Relaxed point defects in SrAlSiN3 (Cc)

Each is one defect in a periodic cell, named by the atoms that it adds and removes. Nearby atoms may have rearranged, and its site needn't be the most stable one. Unless it was free, the lattice is the bulk crystal's, which may come from another functional.

Si in place of one N atom (Al12N35Si13Sr12, charge -3), loosely relaxed in r2SCAN:
72
Lattice="9.8646 0 0.0343 4.9323 -8.6437 0.0172 0.0181 0 -10.3157" pbc="T T T"
Sr 4.969 -7.544 -10.151
N 9.934 -1.758 -10.248
N 12.368 -6.45 -9.651
N 2.651 -0.736 -9.658
N 7.558 -3.59 -9.614
N 7.341 -6.317 -9.518
N 2.302 -3.481 -9.508
N 7.152 -0.613 -9.512
Al 3.244 -0.878 -7.868
Si 6.951 -6.594 -7.779
Sr 9.9 -6.647 -7.778
Al 12.781 -6.62 -7.821
N 9.935 -3.962 -7.784
Al 8.122 -3.692 -7.826
Si 11.623 -3.686 -7.779
N 4.995 -1.403 -7.814
Si 6.614 -0.873 -7.81
Sr 4.988 -4.064 -7.74
Sr 9.881 -1.255 -7.651
Si 4.959 -7.154 -7.27
N 7.952 -7.844 -7.139
N 11.793 -7.997 -6.955
N 12.327 -5.008 -6.973
N 7.554 -2.106 -7.02
N 7.39 -5.111 -6.857
N 2.28 -2.24 -6.917
Al 8.114 -7.739 -5.275
Al 3.244 -4.973 -5.285
Si 11.563 -7.766 -5.202
Si 6.686 -4.928 -5.208
Sr 9.915 -4.642 -5.159
N 5.028 -4.448 -5.16
Si 1.769 -2.043 -5.207
Al 8.096 -2.019 -5.21
Sr 4.925 -1.809 -5.209
N 9.936 -1.874 -5.051
N 9.906 -7.374 -5.009
Sr 4.94 -7.999 -4.687
N 2.669 -0.737 -4.535
N 12.5 -6.525 -4.421
N 7.581 -3.647 -4.441
N 7.116 -0.63 -4.381
N 7.139 -6.391 -4.307
N 2.32 -3.516 -4.34
Al 8.138 -3.72 -2.672
Al 3.173 -0.857 -2.72
Si 6.663 -0.85 -2.665
Sr 9.857 -6.786 -2.555
Si 6.672 -6.602 -2.605
Al 13.036 -6.624 -2.622
Sr 4.972 -3.978 -2.625
Si 11.633 -3.715 -2.627
N 4.984 -1.187 -2.573
N 9.95 -4.048 -2.542
N 4.988 -6.807 -2.389
Sr 9.887 -0.964 -2.321
N 7.583 -7.891 -1.901
N 12.494 -4.994 -1.861
N 7.554 -2.12 -1.886
N 12.07 -8.016 -1.761
N 2.255 -2.242 -1.772
N 7.233 -5.116 -1.746
Al 8.111 -7.781 -0.102
Si 11.565 -7.797 -0.067
Al 3.182 -4.888 -0.115
Si 6.705 -4.89 -0.065
Si 1.743 -2.008 -0.069
Al 8.088 -1.981 -0.077
N 9.899 -7.494 0.022
Sr 9.884 -4.658 -0.007
N 5.01 -4.61 0.005
Sr 4.925 -1.853 -0.031

Si in place of one N atom (Al12N35Si13Sr12, charge +2, atomic moments summing to 0.5 μB), loosely relaxed in r2SCAN:
72
Lattice="9.8646 0 0.0343 4.9323 -8.6437 0.0172 0.0181 0 -10.3157" pbc="T T T"
N 9.953 -7.451 -10.265
N 9.941 -1.706 -10.279
N 12.527 -6.505 -9.603
N 7.528 -3.593 -9.574
N 2.619 -0.707 -9.634
N 7.249 -6.347 -9.466
N 2.332 -3.47 -9.48
N 7.203 -0.602 -9.465
Sr 4.986 -3.609 -7.947
Al 3.179 -0.848 -7.858
Al 12.725 -6.589 -7.782
N 9.939 -3.828 -7.807
Al 8.156 -3.667 -7.821
Si 11.604 -3.656 -7.783
N 4.98 -1.129 -7.772
Si 6.654 -0.833 -7.791
Sr 9.88 -6.813 -7.685
Si 7.025 -6.477 -7.746
Sr 9.86 -1.126 -7.69
N 7.641 -7.897 -7.035
Si 4.971 -6.258 -7.013
N 12.214 -5.026 -6.952
N 7.495 -2.13 -7.01
N 12.015 -8.035 -6.873
N 2.303 -2.239 -6.907
N 7.632 -5.138 -6.787
N 5.043 -5.02 -5.671
Al 3.116 -4.985 -5.296
Al 8.109 -7.784 -5.203
Si 11.604 -7.807 -5.154
Si 6.794 -5.008 -5.24
Sr 9.9 -4.652 -5.207
Si 1.769 -2.067 -5.215
Al 8.053 -2.062 -5.215
Sr 4.933 -1.745 -5.157
N 9.922 -7.511 -5.075
N 9.915 -1.874 -5.119
Sr 4.941 -7.926 -4.765
N 2.56 -0.736 -4.457
N 12.521 -6.55 -4.401
N 7.337 -3.624 -4.398
N 7.176 -6.414 -4.28
N 2.384 -3.523 -4.332
N 7.214 -0.635 -4.312
Al 8.081 -3.764 -2.653
Al 3.161 -0.868 -2.675
Sr 9.887 -6.803 -2.554
Si 6.696 -6.617 -2.573
Al 13.024 -6.638 -2.589
Sr 4.96 -3.973 -2.553
N 9.927 -4.023 -2.614
Si 11.635 -3.749 -2.613
N 4.987 -1.19 -2.605
Si 6.677 -0.867 -2.625
N 4.997 -6.904 -2.472
Sr 9.872 -1.225 -2.466
N 7.582 -7.897 -1.855
N 7.545 -2.152 -1.854
N 12.475 -5.026 -1.832
N 2.257 -2.271 -1.753
N 12.099 -8.04 -1.717
N 7.206 -5.145 -1.713
Al 8.126 -7.756 -0.074
Al 3.183 -4.88 -0.088
Si 1.754 -2.011 -0.057
Al 8.087 -1.996 -0.058
Sr 4.931 -1.706 -0.095
Si 11.608 -7.786 -0.031
Sr 4.973 -7.568 0.007
Si 6.684 -4.879 -0.041
N 5.001 -4.584 -0.008
Sr 9.882 -4.648 0.013

Si in place of one N atom (Al12N35Si13Sr12, charge +4, atomic moments summing to 0.5 μB), loosely relaxed in r2SCAN:
72
Lattice="9.8646 0 0.0343 4.9323 -8.6437 0.0172 0.0181 0 -10.3157" pbc="T T T"
N 9.926 -7.456 -10.278
N 9.937 -1.748 -10.252
N 12.555 -6.524 -9.674
N 7.66 -3.682 -9.559
N 2.596 -0.716 -9.613
N 2.357 -3.478 -9.506
N 7.186 -0.612 -9.484
N 7.124 -6.403 -9.445
Sr 5.332 -3.438 -8.022
Al 12.665 -6.731 -7.913
Si 6.867 -6.468 -7.759
Al 8.323 -3.746 -7.809
Si 11.772 -3.713 -7.807
Al 3.141 -0.869 -7.843
Si 6.678 -0.824 -7.808
Sr 9.732 -6.91 -7.693
N 10.136 -4.175 -7.659
Sr 9.935 -1.101 -7.714
N 4.974 -1.033 -7.734
N 3.013 -5.043 -7.144
N 7.566 -2.148 -7.086
N 7.333 -7.923 -6.999
N 12.035 -8.03 -6.87
Si 4.677 -5.784 -6.923
N 2.332 -2.296 -6.898
N 7.489 -5.147 -6.817
N 5.051 -4.927 -5.459
Al 8.047 -7.808 -5.199
Si 11.559 -7.816 -5.155
Si 6.816 -4.997 -5.18
Al 3.126 -4.937 -5.157
Si 1.735 -2.077 -5.226
Al 8.057 -2.056 -5.248
N 9.901 -1.857 -5.17
N 9.871 -7.536 -5.146
Sr 9.854 -4.704 -5.08
Sr 4.883 -1.761 -5.144
Sr 4.942 -7.88 -4.888
N 2.528 -0.755 -4.461
N 12.443 -6.527 -4.428
N 7.419 -3.626 -4.399
N 7.197 -6.417 -4.269
N 2.312 -3.521 -4.336
N 7.187 -0.641 -4.342
Al 3.127 -0.881 -2.684
Sr 9.829 -6.858 -2.56
Si 6.673 -6.637 -2.583
Al 13.004 -6.641 -2.612
N 9.929 -4.032 -2.57
Al 8.091 -3.773 -2.618
Si 11.629 -3.751 -2.587
N 4.962 -1.173 -2.628
Si 6.659 -0.88 -2.644
N 4.974 -6.926 -2.55
Sr 5.002 -3.956 -2.539
Sr 9.856 -1.243 -2.51
N 7.522 -7.929 -1.843
N 12.519 -5.015 -1.846
N 7.509 -2.167 -1.844
N 12.081 -8.048 -1.749
N 7.211 -5.181 -1.713
N 2.25 -2.273 -1.748
Sr 4.861 -1.668 -0.152
Al 8.081 -7.768 -0.075
Si 11.583 -7.808 -0.079
Sr 4.963 -7.661 -0.113
Al 3.247 -4.861 -0.107
Si 1.745 -2.024 -0.059
Al 8.092 -2.039 -0.054
Si 6.713 -4.9 -0.046
Sr 9.972 -4.702 -0.008
N 5.048 -4.522 0.01

Si in place of one N atom (Al12N35Si13Sr12, charge +6, atomic moments summing to 0.5 μB), loosely relaxed in r2SCAN:
72
Lattice="9.8646 0 0.0343 4.9323 -8.6437 0.0172 0.0181 0 -10.3157" pbc="T T T"
N 9.981 -7.386 -10.258
Sr 4.901 -1.787 -10.279
N 4.786 -4.772 -10.051
N 7.397 -3.608 -9.565
N 2.133 -3.507 -9.604
N 2.578 -0.739 -9.646
N 7.211 -0.557 -9.492
N 7.134 -6.409 -9.442
Si 3.895 -5.742 -8.881
Si 11.589 -3.753 -7.886
N 4.86 -6.775 -7.834
Si 6.684 -6.587 -7.754
Al 8.102 -3.782 -7.796
N 4.951 -1.056 -7.767
Al 3.107 -0.867 -7.838
Si 6.645 -0.845 -7.791
Sr 9.869 -6.882 -7.685
N 9.936 -4.134 -7.722
Sr 9.818 -1.098 -7.743
N 12.71 -5.105 -7.594
Sr 5.132 -3.574 -7.507
N 7.486 -2.166 -7.055
N 7.407 -7.93 -6.975
N 2.28 -2.357 -6.974
N 7.162 -5.155 -6.863
N 12.067 -8.112 -6.838
Al 13.111 -6.673 -6.723
Si 1.71 -2.054 -5.3
Al 8.066 -2.03 -5.258
Si 11.57 -7.894 -5.161
Al 8.114 -7.769 -5.199
Si 6.7 -4.924 -5.16
N 9.896 -1.762 -5.22
N 9.935 -7.476 -5.077
Sr 9.774 -4.677 -5.149
N 5.025 -4.511 -5.117
Sr 4.886 -1.677 -5.117
Sr 5.233 -7.844 -5.03
Al 3.301 -4.797 -4.899
N 12.718 -6.578 -4.79
N 2.566 -0.766 -4.468
N 7.537 -3.622 -4.411
N 2.147 -3.51 -4.409
N 7.221 -6.373 -4.265
N 7.193 -0.638 -4.281
Al 13.136 -6.731 -2.742
Sr 5.169 -3.764 -2.674
Si 11.557 -3.786 -2.709
Al 3.151 -0.888 -2.657
N 5.021 -7.105 -2.608
Sr 9.819 -6.837 -2.562
Si 6.669 -6.653 -2.597
Al 8.084 -3.801 -2.631
Sr 9.814 -1.265 -2.631
Si 6.653 -0.888 -2.627
N 9.904 -4.095 -2.532
N 4.971 -1.133 -2.535
N 12.607 -5.06 -2.162
N 7.481 -2.188 -1.86
N 12.123 -8.011 -1.776
N 7.563 -7.918 -1.825
N 7.058 -5.153 -1.673
N 2.37 -2.436 -1.707
Al 3.086 -4.311 -0.585
Si 11.509 -7.958 -0.17
Sr 5.061 -7.873 -0.191
Al 8.094 -7.763 -0.051
Si 1.669 -2.014 -0.088
Al 8.036 -2.04 -0.091
Si 6.633 -4.965 0.018
Sr 9.731 -4.668 0.017
N 9.857 -1.764 -0.034

Si in place of one N atom (Al12N35Si13Sr12, charge -2, atomic moments summing to 0.4 μB), loosely relaxed in r2SCAN:
72
Lattice="9.8646 0 0.0343 4.9323 -8.6437 0.0172 0.0181 0 -10.3157" pbc="T T T"
Sr 4.96 -7.536 -10.21
N 2.645 -0.739 -9.651
N 12.365 -6.445 -9.643
N 7.551 -3.582 -9.611
N 7.346 -6.311 -9.51
N 2.292 -3.481 -9.505
N 7.161 -0.61 -9.505
Al 3.239 -0.875 -7.863
Sr 9.902 -6.655 -7.764
Si 6.966 -6.584 -7.773
Al 12.767 -6.611 -7.816
N 9.929 -3.965 -7.787
Al 8.117 -3.693 -7.822
Si 11.615 -3.688 -7.777
N 4.996 -1.389 -7.807
Si 6.62 -0.87 -7.804
Sr 4.973 -4.058 -7.731
Sr 9.879 -1.278 -7.691
Si 4.962 -7.146 -7.346
N 7.943 -7.845 -7.114
N 12.325 -5.003 -6.967
N 7.561 -2.101 -7.019
N 11.808 -8 -6.937
N 7.387 -5.105 -6.851
N 2.272 -2.237 -6.918
Al 8.12 -7.738 -5.254
Al 3.236 -4.962 -5.279
Si 11.568 -7.765 -5.19
Si 6.684 -4.922 -5.204
Sr 9.906 -4.641 -5.165
N 5.023 -4.457 -5.156
Si 1.769 -2.047 -5.212
Al 8.098 -2.023 -5.217
Sr 4.933 -1.816 -5.206
N 9.937 -1.86 -5.062
N 9.911 -7.387 -4.995
Sr 4.94 -7.942 -4.722
N 2.644 -0.735 -4.51
N 12.515 -6.527 -4.421
N 7.573 -3.638 -4.435
N 7.142 -0.626 -4.364
N 7.138 -6.388 -4.306
N 2.312 -3.514 -4.337
Al 8.13 -3.73 -2.668
Al 3.183 -0.855 -2.705
Si 6.67 -0.848 -2.655
Si 6.676 -6.598 -2.601
Al 13.039 -6.624 -2.619
Sr 4.964 -3.972 -2.611
Si 11.635 -3.724 -2.625
N 4.993 -1.192 -2.578
Sr 9.866 -6.783 -2.547
N 9.948 -4.038 -2.544
N 4.992 -6.827 -2.409
Sr 9.894 -1.066 -2.415
N 7.575 -7.891 -1.888
N 12.496 -5 -1.859
N 7.568 -2.117 -1.886
N 2.26 -2.246 -1.772
N 12.081 -8.016 -1.747
N 7.226 -5.118 -1.742
Al 8.109 -7.781 -0.091
Si 11.565 -7.795 -0.057
Al 3.176 -4.884 -0.109
Si 6.701 -4.887 -0.058
Si 1.749 -2.015 -0.072
Al 8.087 -1.983 -0.079
N 9.899 -7.498 0.021
Sr 9.876 -4.666 0
N 5.006 -4.615 0.007
Sr 4.934 -1.856 -0.012
N 9.92 -1.739 0.02

Si in place of one Sr atom (Al12N36Si13Sr11, charge +2), loosely relaxed in r2SCAN:
72
Lattice="9.8646 0 0.0343 4.9323 -8.6437 0.0172 0.0181 0 -10.3157" pbc="T T T"
N 10.024 -7.36 -10.204
N 4.993 -4.835 -10.208
N 9.953 -1.859 -10.227
N 12.926 -6.65 -9.699
N 2.728 -0.806 -9.652
Si 4.92 -6.487 -9.625
N 6.894 -6.52 -9.591
N 7.533 -3.672 -9.61
N 2.292 -3.552 -9.496
N 7.161 -0.666 -9.482
N 4.989 -6.858 -7.914
Si 6.729 -6.629 -7.754
Al 8.123 -3.752 -7.809
Si 11.598 -3.756 -7.767
Sr 9.877 -1.036 -7.821
Al 3.183 -0.91 -7.837
Si 6.677 -0.883 -7.784
Al 12.987 -6.659 -7.731
N 9.924 -4.11 -7.727
Sr 4.935 -3.85 -7.658
N 4.996 -1.18 -7.7
Sr 9.876 -6.856 -7.644
N 7.531 -7.926 -7.035
N 12.485 -5.05 -7.03
N 7.575 -2.151 -7.046
N 12.119 -8.043 -6.889
N 7.172 -5.163 -6.939
N 2.231 -2.284 -6.94
Al 8.114 -7.781 -5.203
Si 11.613 -7.801 -5.165
Al 3.164 -4.917 -5.247
Si 6.678 -4.927 -5.208
N 4.991 -4.61 -5.193
Si 1.733 -2.022 -5.225
Al 8.123 -2.006 -5.236
Sr 4.962 -7.654 -5.074
N 9.932 -7.457 -5.124
Sr 9.884 -4.673 -5.127
Sr 4.952 -1.79 -5.13
N 9.928 -1.674 -5.118
N 7.56 -3.638 -4.478
N 2.655 -0.759 -4.489
N 12.541 -6.542 -4.428
N 2.252 -3.509 -4.36
N 7.152 -6.397 -4.329
N 7.16 -0.639 -4.335
Sr 4.949 -3.98 -2.675
Al 8.137 -3.724 -2.69
Al 3.199 -0.891 -2.692
Sr 9.934 -6.805 -2.552
Al 13.068 -6.666 -2.607
Si 6.707 -6.636 -2.606
N 9.932 -4.095 -2.571
Si 11.597 -3.723 -2.637
Si 6.68 -0.889 -2.635
N 5.023 -6.919 -2.503
N 5.005 -1.253 -2.548
Sr 9.891 -0.907 -2.331
N 7.675 -7.883 -1.92
N 12.5 -5.019 -1.889
N 7.592 -2.14 -1.865
N 12.088 -8.048 -1.755
N 7.178 -5.118 -1.763
N 2.243 -2.267 -1.765
Al 3.103 -4.868 -0.172
Al 8.108 -7.832 -0.116
Si 11.688 -7.848 -0.06
Si 6.724 -4.916 -0.118
Si 1.761 -2.052 -0.064
Al 8.111 -2.02 -0.069
Sr 9.86 -4.593 -0.02
Sr 4.96 -1.827 -0.012

Si in place of one Sr atom (Al12N36Si13Sr11, charge +1, atomic moments summing to 0.5 μB), relaxed in r2SCAN:
72
Lattice="9.8646 0 0.0343 4.9323 -8.6437 0.0172 0.0181 0 -10.3157" pbc="T T T"
N 10.021 -7.452 -10.248
N 5.003 -4.998 -10.213
N 9.944 -1.93 -10.22
Si 4.763 -6.709 -9.747
N 12.775 -6.604 -9.648
N 7.447 -3.625 -9.596
N 2.698 -0.803 -9.642
N 7.265 -6.407 -9.473
N 2.303 -3.554 -9.49
N 7.186 -0.659 -9.476
N 4.998 -6.845 -7.982
Sr 9.89 -0.992 -7.855
Si 6.757 -6.607 -7.798
Al 8.107 -3.745 -7.81
Si 11.593 -3.75 -7.762
Al 3.168 -0.903 -7.827
Si 6.683 -0.879 -7.782
Sr 9.843 -6.867 -7.7
Al 12.98 -6.636 -7.726
N 9.918 -4.119 -7.727
Sr 4.953 -3.888 -7.697
N 4.994 -1.173 -7.707
N 7.501 -7.924 -7.019
N 12.496 -5.026 -7.016
N 7.588 -2.136 -7.034
N 12.12 -8.035 -6.892
N 7.167 -5.152 -6.912
N 2.215 -2.275 -6.934
Al 8.114 -7.776 -5.217
Si 11.61 -7.79 -5.177
Al 3.169 -4.895 -5.241
Si 6.688 -4.91 -5.202
N 4.997 -4.59 -5.182
Si 1.73 -2.01 -5.215
Al 8.134 -1.991 -5.225
Sr 4.976 -7.62 -5.118
N 9.931 -7.456 -5.147
Sr 9.876 -4.699 -5.129
Sr 4.959 -1.802 -5.138
N 9.932 -1.645 -5.098
N 7.564 -3.621 -4.461
N 2.672 -0.757 -4.488
N 12.519 -6.521 -4.442
N 2.238 -3.502 -4.353
N 7.193 -6.377 -4.326
N 7.153 -0.627 -4.339
Al 8.143 -3.727 -2.673
Al 3.192 -0.892 -2.687
N 5.018 -6.884 -2.632
Sr 9.921 -6.835 -2.554
Si 6.702 -6.628 -2.616
Al 13.069 -6.648 -2.634
N 9.932 -4.13 -2.558
Sr 4.977 -3.998 -2.635
Si 11.589 -3.724 -2.628
Si 6.689 -0.879 -2.639
N 5.008 -1.237 -2.55
Sr 9.899 -0.824 -2.26
N 7.64 -7.892 -1.91
N 12.519 -5.007 -1.887
N 7.604 -2.128 -1.872
N 12.117 -8.041 -1.757
N 2.232 -2.264 -1.761
N 7.188 -5.131 -1.738
Al 3.104 -4.877 -0.158
Si 11.681 -7.853 -0.06
Al 8.104 -7.817 -0.099
Si 6.744 -4.98 -0.06
Si 1.753 -2.069 -0.055
Al 8.101 -2.035 -0.064
Sr 9.815 -4.648 0.004
Sr 4.964 -1.789 -0.002

Si in place of one Al atom (Al23N72Si25Sr24, charge +1), relaxed in r2SCAN:
144
Lattice="-9.8737 -5.7625 5.1235 9.8556 -5.7625 5.1922 -0.009 11.5249 5.1578" pbc="T T T"
Si -3.199 -0.862 2.503
Al 3.16 -0.88 2.491
Al -1.769 2.007 2.471
Si 1.733 2.019 2.524
Sr 0.005 -1.076 2.575
N 0.05 1.698 2.582
Sr 0.01 4.669 2.586
N -2.308 -2.14 3.255
N 2.627 0.741 3.273
N 2.225 -2.266 3.4
N -2.702 0.614 3.39
N 2.234 3.497 3.404
Al -6.709 -4.895 5.034
Al -1.78 3.752 5.049
Si -3.208 -4.908 5.089
Al 3.155 -4.89 5.069
Si 6.658 -4.912 5.106
N -4.89 -4.588 5.144
Al -1.77 -2.014 5.053
Si 1.729 -2.026 5.098
Sr -4.926 -1.816 5.134
Si -3.203 0.852 5.091
Al 3.164 0.874 5.072
Sr 0.002 1.083 5.138
Si 1.723 3.736 5.101
Sr -0.002 -4.693 5.153
N 4.976 -4.587 5.17
Sr 4.936 -1.82 5.169
N 0.046 -1.7 5.165
N -4.887 1.178 5.16
N 4.99 1.21 5.196
N 0.04 4.057 5.165
Sr 0 6.828 5.158
N 0.044 9.818 5.163
N -7.243 -6.516 5.812
N -7.24 -0.75 5.814
N 2.626 -0.748 5.844
N -2.311 2.131 5.828
N 2.612 5.014 5.848
N -2.324 7.893 5.829
N 2.612 -6.507 5.85
N -2.324 -3.621 5.855
N 7.545 -3.627 5.858
N -7.636 -3.505 5.95
N -2.709 -6.39 5.965
N 7.153 -6.387 5.991
N 2.219 -3.502 5.985
N -2.697 -0.633 5.984
N 7.175 -0.581 5.997
N 2.225 2.259 5.984
N -2.721 5.138 5.956
N 2.231 8.015 5.977
Al -1.768 -3.763 7.644
Al -6.702 -0.882 7.613
Al 3.145 -0.878 7.646
Si -8.142 2.014 7.646
Al -1.778 2.014 7.624
Al -6.73 4.886 7.611
Al 3.155 4.886 7.644
Al -1.781 7.766 7.629
N -4.894 -6.944 7.728
Sr -0.001 -6.855 7.722
Si -3.213 -6.623 7.662
Al 3.153 -6.635 7.651
N 0.037 -4.078 7.749
Sr -4.956 -3.973 7.706
Sr 4.935 -3.968 7.749
Si 1.715 -3.742 7.681
N -4.877 -1.213 7.729
N 4.967 -1.189 7.749
Sr -0.005 -1.036 7.699
Si -3.208 -0.855 7.676
Si 6.65 -0.851 7.695
N 0.037 1.705 7.739
Sr -4.928 1.824 7.722
Si 1.72 2.023 7.681
Al 8.103 2.006 7.664
N -4.907 4.581 7.709
N 4.984 4.569 7.732
Sr -0.007 4.689 7.736
Si -3.219 4.904 7.658
Si 6.664 4.875 7.691
N 0.04 7.457 7.738
Sr -4.945 7.571 7.718
Sr 4.929 7.569 7.747
Si 1.725 7.779 7.678
N 4.973 -6.942 7.755
Sr 4.895 1.806 7.774
N -2.317 -7.898 8.408
N 2.62 -5.01 8.43
N 7.545 -2.132 8.436
N -7.227 0.747 8.384
N 2.601 0.737 8.431
N -2.334 3.622 8.412
N 7.562 3.615 8.436
N 2.62 6.503 8.425
N -2.721 -5.133 8.539
N -2.286 -2.121 8.507
N -2.707 0.617 8.533
N -7.652 3.494 8.523
N -2.718 6.381 8.545
N 2.221 -8.026 8.561
N 2.168 -2.247 8.563
N 7.134 0.634 8.561
N 2.226 3.497 8.561
N 7.152 6.365 8.551
Al -1.78 -7.768 10.209
Si -3.212 -4.887 10.224
Al 3.152 -4.893 10.229
Si -1.776 -2.031 10.201
Si -3.2 0.838 10.221
Al -6.709 0.862 10.192
Al 3.128 0.865 10.234
Si -8.146 3.731 10.225
Al -1.788 3.742 10.209
Al 8.082 3.747 10.245
Sr -0.006 -10.452 10.322
Si 1.723 -7.792 10.26
N 0.038 -7.47 10.32
Sr 0.007 -4.759 10.307
Si 1.667 -2.043 10.254
Sr -4.977 -1.819 10.287
Sr 4.901 -1.804 10.323
N -0.069 -1.744 10.317
Si 6.639 0.855 10.271
N -4.879 1.137 10.312
Sr 0.004 1.087 10.314
N 4.95 1.158 10.345
Si 1.717 3.737 10.259
Sr -4.946 3.957 10.297
Sr 4.912 3.952 10.333
N 0.031 4.052 10.315
N -2.27 -3.56 10.931
N 2.518 -0.746 11.011
N -2.311 2.102 10.986
N 2.182 -3.505 11.126
N -2.665 -0.711 11.061
N 2.213 2.261 11.141
Al -1.785 2.004 12.791
Si 1.714 2.023 12.84
N 0.034 -4.09 12.892
Sr -0.005 -1.058 12.913
N 0.031 1.698 12.903
N 2.602 0.741 13.586

One Sr vacancy (Al24N72Si24Sr23, charge -2), relaxed in r2SCAN:
143
Lattice="-9.8737 -5.7625 5.1235 9.8556 -5.7625 5.1922 -0.009 11.5249 5.1578" pbc="T T T"
Sr 0.02 -0.837 2.353
Al -1.747 2.022 2.436
Si -3.193 -0.863 2.504
Al 3.158 -0.893 2.497
Si 1.71 2.032 2.509
Sr 0.014 4.671 2.586
N 0.043 1.793 2.693
N -2.278 -2.126 3.235
N 2.602 0.731 3.26
N 2.201 -2.271 3.384
N -2.694 0.623 3.376
N 2.257 3.501 3.415
Al -6.815 -4.903 5.037
Al -1.758 -1.998 5.026
Al -1.761 3.751 5.048
Si -3.235 -4.902 5.082
Al 3.159 -4.901 5.072
Si 6.693 -4.907 5.117
N -4.93 -4.614 5.14
Si 1.719 -2.024 5.079
Sr -4.951 -1.833 5.147
Si -3.201 0.857 5.074
Al 3.158 0.859 5.058
Sr -0.003 1.045 5.148
N -4.884 1.19 5.135
Si 1.735 3.731 5.101
Sr -0.013 -4.7 5.164
N 4.978 -4.628 5.164
Sr 4.985 -1.842 5.18
N 0.047 -1.687 5.17
N 4.976 1.189 5.173
N 0.055 4.074 5.184
Sr -0.01 6.85 5.152
N 0.046 9.644 5.196
N -2.334 -3.617 5.823
N -7.23 -0.752 5.806
N 2.638 -0.764 5.834
N -2.309 2.134 5.829
N 2.643 4.999 5.848
N -2.332 7.889 5.843
N 2.619 -6.518 5.857
N 7.437 -3.577 5.902
N -2.715 -6.379 5.964
N 7.147 -6.397 5.999
N -7.614 -3.478 5.977
N 2.214 -3.508 5.971
N -2.708 -0.622 5.954
N 7.163 -0.614 5.992
N 2.22 2.245 5.977
N -2.711 5.137 5.959
N 2.242 7.982 5.992
Al -1.787 -3.743 7.629
Al -6.707 -0.875 7.608
Al 3.157 -0.882 7.639
Si -8.156 2.027 7.642
Al -1.773 2.011 7.628
Al -6.708 4.876 7.604
Al 3.162 4.879 7.648
Al -1.764 7.777 7.634
N -4.891 -6.952 7.737
Sr 0.003 -6.861 7.748
Si -3.206 -6.618 7.67
Al 3.153 -6.643 7.66
N 0.034 -4.059 7.736
Sr -4.984 -3.966 7.699
Sr 4.966 -3.962 7.726
Si 1.72 -3.737 7.675
N -4.882 -1.183 7.724
Sr 0.001 -1.066 7.74
Si -3.201 -0.856 7.658
Si 6.665 -0.848 7.692
N 0.041 1.695 7.746
Sr -4.941 1.808 7.714
Sr 4.933 1.804 7.748
Si 1.723 2.015 7.676
Al 8.111 2.035 7.665
N -4.888 4.561 7.719
Sr 0.006 4.688 7.733
Si -3.208 4.904 7.66
Si 6.659 4.908 7.695
Sr -4.961 7.56 7.72
Sr 4.921 7.562 7.746
Si 1.707 7.768 7.682
N 4.975 -6.953 7.776
N 4.977 -1.178 7.755
N 4.978 4.554 7.755
N 0.037 7.386 7.751
N -2.309 -7.887 8.421
N 2.623 -5.01 8.418
N -2.295 -2.118 8.419
N 7.545 -2.124 8.45
N 2.621 0.74 8.418
N -7.235 0.752 8.385
N -2.306 3.633 8.408
N 2.618 6.496 8.431
N -2.728 -5.127 8.535
N -2.716 0.629 8.537
N -7.654 3.5 8.527
N 7.572 3.65 8.451
N -2.733 6.389 8.541
N 2.221 -8.033 8.57
N 2.203 -2.256 8.559
N 7.147 0.64 8.572
N 2.221 3.493 8.556
N 7.129 6.39 8.558
Al -1.736 -7.817 10.224
Si -3.211 -4.901 10.241
Al 3.15 -4.893 10.223
Al -1.764 -1.99 10.238
Al -6.709 0.856 10.188
Si -3.214 0.867 10.241
Al 3.152 0.872 10.222
Si -8.141 3.69 10.242
Al -1.781 3.753 10.215
Si 1.692 -7.813 10.274
N 0.043 -7.349 10.327
Sr -0.012 -4.697 10.316
Si 1.713 -2.014 10.277
Sr -4.932 -1.823 10.285
Sr 4.936 -1.819 10.316
Si 6.648 0.857 10.274
Sr -0.015 1.057 10.331
N -4.896 1.185 10.294
N 4.966 1.18 10.33
Si 1.72 3.731 10.26
Al 8.081 3.738 10.264
Sr -4.95 3.97 10.298
Sr 4.926 3.967 10.337
N 0.038 4.073 10.309
N 0.042 -1.658 10.36
N -2.325 -3.614 10.991
N 2.65 -0.755 10.99
N -2.33 2.142 10.997
N -7.247 4.968 10.979
N 2.212 -3.501 11.135
N -2.737 -0.614 11.114
N 2.227 2.26 11.136
N 0.028 1.764 12.812
Al -1.776 2.014 12.819
N 0.034 -4.116 12.894
Si 1.699 2.022 12.852
Sr 0 -0.808 13.167
N 2.607 0.73 13.555
